Relaxed structures: Fm-3m NbC(100) on Fm-3m Au(100)

4 cells of NbC(100) on 5 of Au(100), with [01-1] along [01-3]; the film is strained by +2.7% and +2.7% in the plane and −0.8% along its normal. The learned potential PET-MAD placed the film on the substrate, for up to three pairs of terminations. DFT then relaxed up to 6 Å on each side of the interface, with the rest of the substrate held and the rest of the film rigid, and the same atoms of each slab alone.

The interface (30 Au, 24 C and 24 Nb atoms), relaxed in r2SCAN+rVV10:
78
Lattice="2.9074 5.8147 0 -5.8147 2.9074 0 0 0 38.4" pbc="T T F"
Au -1.451 1.448 7.272
Au -4.358 4.355 7.272
Au -1.451 4.355 7.272
Au 1.456 4.355 7.272
Au -1.451 7.262 7.272
Au -2.906 2.9 9.309
Au 0.001 2.9 9.309
Au -2.906 5.807 9.309
Au 0.001 5.807 9.309
Au -2.906 8.715 9.309
Au -1.447 1.457 11.377
Au -4.354 4.364 11.377
Au -1.447 4.364 11.377
Au 1.46 4.364 11.377
Au -1.447 7.271 11.377
Au -5.779 2.926 13.428
Au -2.926 2.897 13.429
Au -0.007 2.94 13.429
Au -2.9 5.819 13.396
Au 0.022 5.793 13.429
Au -1.443 1.457 15.412
Au -4.338 4.426 15.489
Au -1.504 4.383 15.489
Au 1.523 4.353 15.491
Au -1.461 7.214 15.491
Au -2.928 2.85 17.457
Au -0.055 2.947 17.461
Au -5.772 2.977 17.468
Au 0.072 5.79 17.463
Au -2.901 5.82 17.747
C -4.369 2.907 19.936
C -0.009 4.36 19.936
C -2.914 5.815 19.926
C -1.463 1.455 20.006
Nb 0.73 2.055 20.051
Nb -2.063 3.647 20.052
Nb 2.047 5.074 20.05
Nb -0.747 6.668 20.051
Nb -1.458 1.452 22.201
C 0.724 2.169 22.155
Nb -4.373 2.909 22.197
C -2.177 3.639 22.155
Nb -0.005 4.357 22.197
C 2.161 5.083 22.154
Nb -2.919 5.816 22.172
C -0.739 6.553 22.155
C -1.464 1.451 24.418
Nb 0.731 2.156 24.379
C -4.367 2.909 24.408
Nb -2.168 3.642 24.379
C -0.007 4.363 24.408
Nb 2.147 5.081 24.379
C -2.916 5.812 24.395
Nb -0.74 6.563 24.379
Nb -1.462 1.453 26.612
C 0.719 2.18 26.612
Nb -4.369 2.907 26.612
C -2.188 3.634 26.612
Nb -0.008 4.361 26.612
C 2.173 5.087 26.612
Nb -2.915 5.814 26.612
C -0.735 6.541 26.612
Nb 0.721 2.182 28.797
Nb -2.187 3.635 28.797
Nb 2.174 5.089 28.797
Nb -0.733 6.543 28.797
C -1.46 1.453 28.857
C -4.368 2.907 28.857
C -0.006 4.361 28.857
C -2.914 5.814 28.857
Nb -1.461 1.455 30.899
Nb -4.368 2.909 30.899
Nb -0.007 4.362 30.899
Nb -2.914 5.816 30.899
C 0.721 2.178 31.093
C -2.186 3.632 31.093
C 2.175 5.086 31.093
C -0.733 6.539 31.093

The strained slab of Fm-3m NbC(100) alone (24 C and 24 Nb atoms), relaxed in r2SCAN+rVV10:
48
Lattice="2.9074 5.8147 0 -5.8147 2.9074 0 0 0 25.6" pbc="T T F"
C -1.452 1.454 7.226
C -4.359 2.908 7.226
C 0.002 4.361 7.226
C -2.905 5.815 7.226
Nb 0.729 2.181 7.391
Nb -2.179 3.635 7.391
Nb 2.183 5.089 7.391
Nb -0.725 6.542 7.391
C 0.729 2.181 9.443
C -2.178 3.635 9.443
C 2.183 5.089 9.443
C -0.724 6.543 9.443
Nb -1.451 1.454 9.5
Nb -4.358 2.908 9.5
Nb 0.003 4.361 9.5
Nb -2.904 5.815 9.5
C -1.447 1.452 11.709
Nb 0.734 2.178 11.673
C -4.354 2.906 11.709
Nb -2.173 3.632 11.673
C 0.007 4.359 11.709
Nb 2.188 5.086 11.673
C -2.9 5.813 11.709
Nb -0.72 6.54 11.673
Nb -1.452 1.455 13.911
C 0.729 2.182 13.911
Nb -4.359 2.909 13.911
C -2.179 3.635 13.911
Nb 0.002 4.362 13.911
C 2.182 5.089 13.911
Nb -2.905 5.816 13.911
C -0.725 6.543 13.911
Nb 0.731 2.183 16.096
Nb -2.177 3.637 16.096
Nb 2.184 5.091 16.096
Nb -0.723 6.544 16.096
C -1.45 1.455 16.156
C -4.358 2.909 16.156
C 0.003 4.362 16.156
C -2.904 5.816 16.156
Nb -1.451 1.457 18.198
Nb -4.358 2.91 18.198
Nb 0.003 4.364 18.198
Nb -2.905 5.818 18.198
C 0.731 2.18 18.392
C -2.176 3.634 18.392
C 2.184 5.087 18.392
C -0.723 6.541 18.392
